Relaxed structures: Fm-3m Mg2Si(111) on F-43m GaAs(110)

5 cells of Mg2Si(111) on 4 of GaAs(110), with [1-21] along [1-10]; the film is strained by +3.2% and +1.1% in the plane and −0.8% along its normal. The learned potential PET-MAD placed the film on the substrate, for up to three pairs of terminations. DFT then relaxed up to 6 Å on each side of the interface, with the rest of the substrate held and the rest of the film rigid, and the same atoms of each slab alone.

The interface (48 As, 48 Ga, 70 Mg and 35 Si atoms), relaxed in r2SCAN+rVV10:
201
Lattice="-7.9899 0 0 -3.9949 -11.2994 0 0 0 61.44" pbc="T T F"
As -7.998 -10.071 6.883
As -4.003 -10.071 6.883
As -7.998 -4.421 6.883
As -4.003 -4.421 6.883
Ga -9.995 -8.879 7.552
Ga -6 -8.879 7.552
Ga -6 -3.229 7.552
Ga -2.005 -3.229 7.552
Ga -7.991 -11.285 9.037
Ga -3.996 -11.285 9.037
Ga -7.991 -5.635 9.037
Ga -3.996 -5.635 9.037
As -9.99 -7.053 9.137
As -5.995 -7.053 9.137
As -5.995 -1.403 9.137
As -2 -1.403 9.137
As -7.991 -9.912 11.102
As -3.996 -9.912 11.102
Ga -9.988 -8.489 11.134
Ga -5.992 -8.489 11.134
As -7.991 -4.263 11.102
As -3.996 -4.263 11.102
Ga -5.992 -2.839 11.134
Ga -1.998 -2.839 11.134
As -9.987 -7.062 13.116
As -5.992 -7.062 13.116
Ga -7.99 -5.65 13.116
Ga -3.995 -5.65 13.116
As -5.992 -1.412 13.116
As -1.998 -1.412 13.116
Ga -3.995 0 13.116
Ga 0 0 13.116
As -7.99 -9.887 15.113
As -3.995 -9.887 15.113
Ga -9.987 -8.475 15.113
Ga -5.992 -8.475 15.113
As -7.99 -4.237 15.113
As -3.995 -4.237 15.113
Ga -5.992 -2.825 15.113
Ga -1.998 -2.825 15.113
As -9.987 -7.062 17.111
As -5.992 -7.062 17.111
Ga -7.99 -5.65 17.111
Ga -3.995 -5.65 17.111
As -5.992 -1.412 17.111
As -1.998 -1.412 17.111
Ga -3.995 0 17.111
Ga 0 0 17.111
As -7.99 -9.887 19.108
As -3.995 -9.887 19.108
Ga -9.987 -8.475 19.108
Ga -5.992 -8.475 19.108
As -7.99 -4.237 19.108
As -3.995 -4.237 19.108
Ga -5.992 -2.825 19.108
Ga -1.998 -2.825 19.108
As -9.987 -7.062 21.106
As -5.992 -7.062 21.106
Ga -7.99 -5.65 21.106
Ga -3.995 -5.65 21.106
As -5.992 -1.412 21.106
As -1.998 -1.412 21.106
Ga -3.995 0 21.106
Ga 0 0 21.106
As -7.99 -9.887 23.103
As -3.995 -9.887 23.103
Ga -9.987 -8.475 23.103
Ga -5.992 -8.475 23.103
As -7.99 -4.237 23.103
As -3.995 -4.237 23.103
Ga -5.992 -2.825 23.103
Ga -1.998 -2.825 23.103
As -9.973 -7.068 25.082
As -6.005 -7.037 25.079
Ga -3.983 -5.665 25.084
As -5.994 -1.414 25.086
As -2.007 -1.404 25.073
Ga -0.006 -0.016 25.078
Ga -7.993 -11.281 25.153
Ga -8.002 -5.612 25.164
As -4.014 -9.871 27.066
Ga -9.963 -8.505 27.053
Ga -6.012 -8.454 27.052
As -3.983 -4.199 27.057
Ga -6.023 -2.861 27.051
Ga -1.981 -2.769 27.082
As -7.963 -9.905 27.212
As -8.023 -4.251 27.237
Ga -4.069 -5.904 28.745
Ga -7.99 -0.339 28.72
As -5.929 -1.474 29.024
As -10.039 -7.168 29.053
As -6.055 -7.226 29.163
As -2.033 -1.562 29.209
Ga -7.997 -11.27 29.337
Ga -8.039 -5.798 29.278
Mg -1.576 -3.523 31.153
Mg -9.667 -8.351 31.32
Mg -5.435 -10.618 31.414
Mg -5.479 -6.119 31.506
Mg -5.642 -1.705 31.529
Si -8.18 -10.609 31.882
Si -8.218 -5.943 31.993
Si -4.175 -3.858 32.151
Si -4.2 -8.388 32.31
Si -8.198 -1.521 32.386
Mg -6.863 -8.366 32.971
Mg -10.896 -10.594 33.148
Mg -2.834 -6.032 33.058
Mg -6.936 -3.822 33.129
Mg -2.842 -1.584 33.109
Mg -8.194 -10.613 34.925
Mg -4.2 -8.358 34.947
Mg -8.205 -6.054 34.909
Mg -4.21 -3.859 34.888
Mg -8.193 -1.549 35.012
Si -6.907 -8.338 35.753
Si -2.852 -6.09 35.818
Si -6.865 -3.843 35.846
Si -2.906 -1.556 35.825
Si -10.818 -10.603 35.861
Mg -5.538 -10.606 36.727
Mg -9.533 -8.346 36.727
Mg -5.538 -6.086 36.727
Mg -1.543 -3.826 36.727
Mg -5.538 -1.566 36.727
Mg -10.868 -10.605 38.554
Mg -6.873 -8.345 38.554
Mg -2.878 -6.085 38.554
Mg -6.873 -3.825 38.554
Mg -2.878 -1.565 38.554
Si -5.538 -10.605 39.452
Si -9.533 -8.346 39.452
Si -5.538 -6.086 39.452
Si -1.543 -3.826 39.452
Si -5.538 -1.566 39.452
Mg -8.201 -10.606 40.347
Mg -4.206 -8.346 40.347
Mg -8.201 -6.086 40.347
Mg -4.206 -3.826 40.347
Mg -8.201 -1.566 40.347
Mg -5.541 -10.605 42.174
Mg -9.536 -8.345 42.174
Mg -5.541 -6.085 42.174
Mg -1.546 -3.825 42.174
Mg -5.541 -1.565 42.174
Si -8.202 -10.605 43.072
Si -4.207 -8.346 43.072
Si -8.202 -6.086 43.072
Si -4.207 -3.826 43.072
Si -8.202 -1.566 43.072
Mg -10.864 -10.606 43.967
Mg -6.869 -8.346 43.967
Mg -2.874 -6.086 43.967
Mg -6.869 -3.826 43.967
Mg -2.874 -1.566 43.967
Mg -8.204 -10.605 45.794
Mg -4.209 -8.345 45.794
Mg -8.204 -6.085 45.794
Mg -4.209 -3.825 45.794
Mg -8.204 -1.565 45.794
Si -10.865 -10.605 46.692
Si -6.87 -8.346 46.692
Si -2.875 -6.086 46.692
Si -6.87 -3.826 46.692
Si -2.875 -1.566 46.692
Mg -5.538 -10.606 47.587
Mg -9.533 -8.346 47.587
Mg -5.538 -6.086 47.587
Mg -1.543 -3.826 47.587
Mg -5.538 -1.566 47.587
Mg -10.868 -10.605 49.414
Mg -6.873 -8.345 49.414
Mg -2.878 -6.085 49.414
Mg -6.873 -3.825 49.414
Mg -2.878 -1.565 49.414
Si -5.538 -10.605 50.291
Si -9.533 -8.345 50.291
Si -5.538 -6.085 50.291
Si -1.543 -3.825 50.291
Si -5.538 -1.565 50.291
Mg -8.201 -10.605 51.212
Mg -4.206 -8.345 51.212
Mg -8.201 -6.086 51.212
Mg -4.206 -3.826 51.212
Mg -8.201 -1.566 51.212
Mg -5.547 -10.605 52.988
Mg -9.542 -8.345 52.988
Mg -5.547 -6.085 52.988
Mg -1.552 -3.825 52.988
Mg -5.547 -1.565 52.988
Si -8.218 -10.605 53.968
Si -4.223 -8.345 53.968
Si -8.218 -6.085 53.968
Si -4.223 -3.825 53.968
Si -8.218 -1.566 53.968
Mg -10.88 -10.603 54.587
Mg -6.885 -8.343 54.587
Mg -2.89 -6.083 54.587
Mg -6.885 -3.823 54.587
Mg -2.89 -1.564 54.587

The strained slab of Fm-3m Mg2Si(111) alone (70 Mg and 35 Si atoms), relaxed in r2SCAN+rVV10:
105
Lattice="-7.9899 0 0 -3.9949 -11.2994 0 0 0 38.4" pbc="T T F"
Mg -5.534 -10.608 7.679
Mg -9.528 -8.349 7.68
Mg -5.533 -6.09 7.679
Mg -1.539 -3.829 7.68
Mg -5.532 -1.571 7.681
Si -8.195 -10.611 8.307
Si -4.2 -8.35 8.307
Si -8.194 -6.09 8.306
Si -4.2 -3.831 8.308
Si -8.195 -1.57 8.308
Mg -10.863 -10.609 9.289
Mg -6.867 -8.349 9.29
Mg -2.872 -6.089 9.29
Mg -6.868 -3.829 9.291
Mg -2.872 -1.568 9.291
Mg -8.205 -10.606 11.066
Mg -4.209 -8.346 11.066
Mg -8.205 -6.088 11.066
Mg -4.21 -3.827 11.066
Mg -8.205 -1.567 11.067
Si -10.866 -10.606 11.988
Si -6.872 -8.347 11.989
Si -2.877 -6.086 11.989
Si -6.872 -3.826 11.989
Si -2.877 -1.566 11.989
Mg -5.539 -10.606 12.862
Mg -9.534 -8.346 12.862
Mg -5.539 -6.086 12.862
Mg -1.544 -3.827 12.862
Mg -5.539 -1.567 12.862
Mg -10.869 -10.605 14.689
Mg -6.874 -8.345 14.689
Mg -2.879 -6.086 14.689
Mg -6.874 -3.826 14.689
Mg -2.879 -1.566 14.689
Si -5.54 -10.606 15.586
Si -9.535 -8.346 15.586
Si -5.539 -6.086 15.586
Si -1.545 -3.826 15.586
Si -5.54 -1.566 15.586
Mg -8.202 -10.606 16.482
Mg -4.207 -8.346 16.482
Mg -8.202 -6.086 16.482
Mg -4.207 -3.827 16.482
Mg -8.202 -1.567 16.482
Mg -5.542 -10.605 18.309
Mg -9.537 -8.345 18.309
Mg -5.542 -6.086 18.309
Mg -1.547 -3.826 18.309
Mg -5.542 -1.566 18.309
Si -8.203 -10.606 19.206
Si -4.208 -8.346 19.206
Si -8.203 -6.086 19.206
Si -4.208 -3.826 19.206
Si -8.203 -1.566 19.206
Mg -10.866 -10.606 20.102
Mg -6.871 -8.346 20.102
Mg -2.876 -6.086 20.102
Mg -6.871 -3.827 20.102
Mg -2.876 -1.567 20.102
Mg -8.206 -10.605 21.929
Mg -4.211 -8.345 21.929
Mg -8.206 -6.086 21.929
Mg -4.211 -3.826 21.929
Mg -8.206 -1.566 21.929
Si -10.866 -10.606 22.826
Si -6.871 -8.346 22.826
Si -2.876 -6.086 22.826
Si -6.871 -3.826 22.826
Si -2.876 -1.566 22.826
Mg -5.539 -10.606 23.722
Mg -9.534 -8.346 23.722
Mg -5.539 -6.086 23.722
Mg -1.544 -3.827 23.722
Mg -5.539 -1.567 23.722
Mg -10.869 -10.605 25.549
Mg -6.874 -8.345 25.549
Mg -2.879 -6.086 25.549
Mg -6.874 -3.826 25.549
Mg -2.879 -1.566 25.549
Si -5.539 -10.605 26.426
Si -9.534 -8.345 26.426
Si -5.539 -6.085 26.426
Si -1.544 -3.825 26.426
Si -5.539 -1.566 26.426
Mg -8.202 -10.606 27.346
Mg -4.207 -8.346 27.346
Mg -8.202 -6.086 27.346
Mg -4.207 -3.826 27.346
Mg -8.202 -1.566 27.346
Mg -5.548 -10.605 29.122
Mg -9.543 -8.345 29.122
Mg -5.548 -6.085 29.122
Mg -1.553 -3.825 29.122
Mg -5.548 -1.566 29.122
Si -8.219 -10.605 30.102
Si -4.224 -8.345 30.102
Si -8.219 -6.086 30.102
Si -4.224 -3.826 30.102
Si -8.219 -1.566 30.102
Mg -10.881 -10.603 30.721
Mg -6.886 -8.344 30.721
Mg -2.891 -6.084 30.721
Mg -6.886 -3.824 30.721
Mg -2.891 -1.564 30.721
